Relaxed crystal structures

SrNiN (P42/mmc), relaxed in r2SCAN:
{"group": "P4_2/mmc", "cell": {"a": 3.576, "c": 7.76}, "sites": [["Sr", "2e", 0, 0, 0.25], ["Ni", "2b", 0.5, 0.5, 0], ["N", "2c", 0, 0.5, 0]]}

BaNiP (Pnma), relaxed in r2SCAN:
{"group": "Pnma", "cell": {"a": 5.973, "b": 3.968, "c": 11.6}, "sites": [["Ba", "4c", 0.3829, 0.25, 0.1533], ["Ni", "4c", 0.905, 0.25, 0.0384], ["P", "4c", 0.1492, 0.25, 0.8876]]}

BaNiN (Pbcm), relaxed in r2SCAN:
{"group": "Pbcm", "cell": {"a": 5.407, "b": 9.567, "c": 9.376}, "sites": [["Ba", "4c", 0.7078, 0.25, 0], ["Ba", "4d", 0.2529, 0.4223, 0.25], ["Ni", "8e", 0.2092, 0.0736, 0.1227], ["N", "4a", 0, 0, 0], ["N", "4d", 0.4233, 0.1499, 0.25]]}

BaNiC (Pnma), relaxed in r2SCAN:
{"group": "Pnma", "cell": {"a": 9.892, "b": 4.886, "c": 5.467}, "sites": [["Ba", "4c", 0.342, 0.25, -0.027], ["Ni", "4a", 0, 0, 0], ["C", "4c", 0.0761, 0.25, 0.2015]]}

BaNiAs (Pnma), relaxed in PBEsol:
{"group": "Pnma", "cell": {"a": 5.91, "b": 4.069, "c": 11.716}, "sites": [["Ba", "4c", 0.3743, 0.25, 0.1492], ["Ni", "4c", 0.9048, 0.25, 0.0365], ["As", "4c", 0.157, 0.25, 0.8789]]}

BaNiAs (Cmce), relaxed in PBEsol:
{"group": "Cmce", "cell": {"a": 9.654, "b": 7.659, "c": 7.638}, "sites": [["Ba", "8d", 0.1922, 0, 0], ["Ni", "8f", 0, 0.3856, 0.1163], ["As", "8f", 0, 0.1784, 0.3236]]}

BaNiAs (P213), relaxed in PBEsol:
{"group": "P2_13", "cell": {"a": 6.458}, "sites": [["Ba", "4a", 0.1269, 0.1269, 0.1269], ["Ni", "4a", 0.3993, 0.3993, 0.3993], ["As", "4a", 0.84, 0.84, 0.84]]}

BaNiAs (Pnma), relaxed in r2SCAN:
{"group": "Pnma", "cell": {"a": 6.016, "b": 4.097, "c": 11.918}, "sites": [["Ba", "4c", 0.3746, 0.25, 0.1494], ["Ni", "4c", 0.9082, 0.25, 0.0366], ["As", "4c", 0.1586, 0.25, 0.8817]]}

BaNiAs (Cmce), relaxed in r2SCAN:
{"group": "Cmce", "cell": {"a": 9.827, "b": 7.716, "c": 7.705}, "sites": [["Ba", "8d", 0.1922, 0, 0], ["Ni", "8f", 0, 0.3859, 0.1156], ["As", "8f", 0, 0.1782, 0.3236]]}

BaNiAs (P21/c), relaxed in r2SCAN:
{"group": "P2_1/c", "cell": {"a": 6.327, "b": 7.675, "c": 7.715, "beta": 128.81}, "sites": [["Ba", "4e", 0.3818, 0.0144, 0.1952], ["Ni", "4e", 0.0047, 0.3843, 0.1158], ["As", "4e", 0.9631, 0.177, 0.303]]}
